Relaxed structures: MgLaCuP2

In MgLaCuP2, a fraction x of the Cu atoms was replaced by Ag. Every composition used one cell of 10 atoms with 2 of these sites, and the atoms and the lattice relaxed.

MgLaCuP2 (Cm), relaxed in HSE06 (our DFT code):
{"group": "Cm", "cell": {"a": 7.208, "b": 4.163, "c": 6.9, "beta": 90.0}, "sites": [["Cu", "2a", 0.1667, 0.5, 0.6586], ["La", "2a", 0.5, 0.5, 0.9995], ["Mg", "2a", 0.3333, 0, 0.402], ["P", "2a", 0.1667, 0.5, 0.2752], ["P", "2a", 0.3333, 0, 0.7624]]}

MgLaCuP2 (Cm), relaxed in PBEsol (our DFT code):
{"group": "Cm", "cell": {"a": 7.115, "b": 4.109, "c": 6.833, "beta": 90.0}, "sites": [["Cu", "2a", 0.3333, 0, 0.3398], ["La", "2a", 0.0001, 0, 0.0002], ["Mg", "2a", 0.1667, 0.5, 0.5992], ["P", "2a", 0.1666, 0.5, 0.2389], ["P", "2a", 0.3333, 0, 0.7242]]}

MgLaCuP2 (Cm), relaxed in r2SCAN (our DFT code):
{"group": "Cm", "cell": {"a": 7.183, "b": 4.148, "c": 6.923, "beta": 90.0}, "sites": [["Cu", "2a", 0.1667, 0.5, 0.3417], ["La", "2a", 0.5, 0.5, 0.0005], ["Mg", "2a", 0.3333, 0, 0.5978], ["P", "2a", 0.1667, 0.5, 0.7217], ["P", "2a", 0.3334, 0, 0.2407]]}

MgLaCuP2 (Cm), relaxed in LDA (CP2K):
{"group": "Cm", "cell": {"a": 7.082, "b": 4.091, "c": 6.839, "beta": 90.03}, "sites": [["Cu", "2a", 0.3335, 0, 0.3355], ["La", "2a", 0.0002, 0, 0.0007], ["Mg", "2a", 0.1663, 0.5, 0.5995], ["P", "2a", 0.1669, 0.5, 0.2403], ["P", "2a", 0.3331, 0, 0.7264]]}

Mg2La2CuAgP4 (Cm), relaxed in PBEsol (our DFT code):
{"group": "Cm", "cell": {"a": 15.519, "b": 4.167, "c": 7.218, "beta": 117.71}, "sites": [["Ag", "2a", 0.3272, 0, 0.9932], ["Cu", "2a", 0.3327, 0.5, 0.498], ["La", "2a", 0.0026, 0.5, 0.502], ["La", "2a", 0.4985, 0.5, 0.9985], ["Mg", "2a", 0.2, 0, 0.5318], ["Mg", "2a", 0.2003, 0.5, 0.0358], ["P", "2a", 0.1326, 0, 0.8009], ["P", "2a", 0.1375, 0.5, 0.3036], ["P", "2a", 0.382, 0, 0.7036], ["P", "2a", 0.3844, 0.5, 0.23]]}

Mg2La2CuAgP4 (Cm), relaxed in LDA (CP2K):
{"group": "Cm", "cell": {"a": 15.501, "b": 4.148, "c": 7.185, "beta": 117.59}, "sites": [["Ag", "2a", 0.1723, 0.5, 0.3384], ["Cu", "2a", 0.1638, 0, 0.8292], ["La", "2a", 0.0023, 0, 0.0027], ["La", "2a", 0.4972, 0, 0.4962], ["Mg", "2a", 0.2998, 0, 0.636], ["Mg", "2a", 0.3005, 0.5, 0.132], ["P", "2a", 0.116, 0, 0.4619], ["P", "2a", 0.1187, 0.5, 0.9397], ["P", "2a", 0.3644, 0, 0.0304], ["P", "2a", 0.3674, 0.5, 0.5359]]}

MgLaAgP2 (Cm), relaxed in HSE06 (our DFT code):
{"group": "Cm", "cell": {"a": 7.4, "b": 4.273, "c": 6.971, "beta": 90.0}, "sites": [["Ag", "2a", 0.1667, 0.5, 0.6539], ["La", "2a", 0.5, 0.5, 0.0016], ["Mg", "2a", 0.3333, 0, 0.4013], ["P", "2a", 0.1667, 0.5, 0.2665], ["P", "2a", 0.3333, 0, 0.7743]]}

MgLaAgP2 (Cm), relaxed in PBEsol (our DFT code):
{"group": "Cm", "cell": {"a": 7.325, "b": 4.23, "c": 6.886, "beta": 90.0}, "sites": [["Ag", "2a", 0.1667, 0.5, 0.3446], ["La", "2a", 0.4999, 0.5, 0.998], ["Mg", "2a", 0.3333, 0, 0.5998], ["P", "2a", 0.1667, 0.5, 0.7342], ["P", "2a", 0.3333, 0, 0.2259]]}

MgLaAgP2 (Cm), relaxed in r2SCAN (our DFT code):
{"group": "Cm", "cell": {"a": 7.401, "b": 4.274, "c": 6.993, "beta": 90.0}, "sites": [["Ag", "2a", 0.1667, 0.5, 0.3463], ["La", "2a", 0.5, 0.5, 0.9985], ["Mg", "2a", 0.3333, 0, 0.5979], ["P", "2a", 0.1667, 0.5, 0.7321], ["P", "2a", 0.3333, 0, 0.2276]]}

MgLaAgP2 (Cm), relaxed in LDA (CP2K):
{"group": "Cm", "cell": {"a": 7.295, "b": 4.215, "c": 6.865, "beta": 90.04}, "sites": [["Ag", "2a", 0.3328, 0, 0.6575], ["La", "2a", 0.4999, 0.5, 0.0015], ["Mg", "2a", 0.1675, 0.5, 0.3992], ["P", "2a", 0.1662, 0.5, 0.7738], ["P", "2a", 0.3336, 0, 0.2656]]}
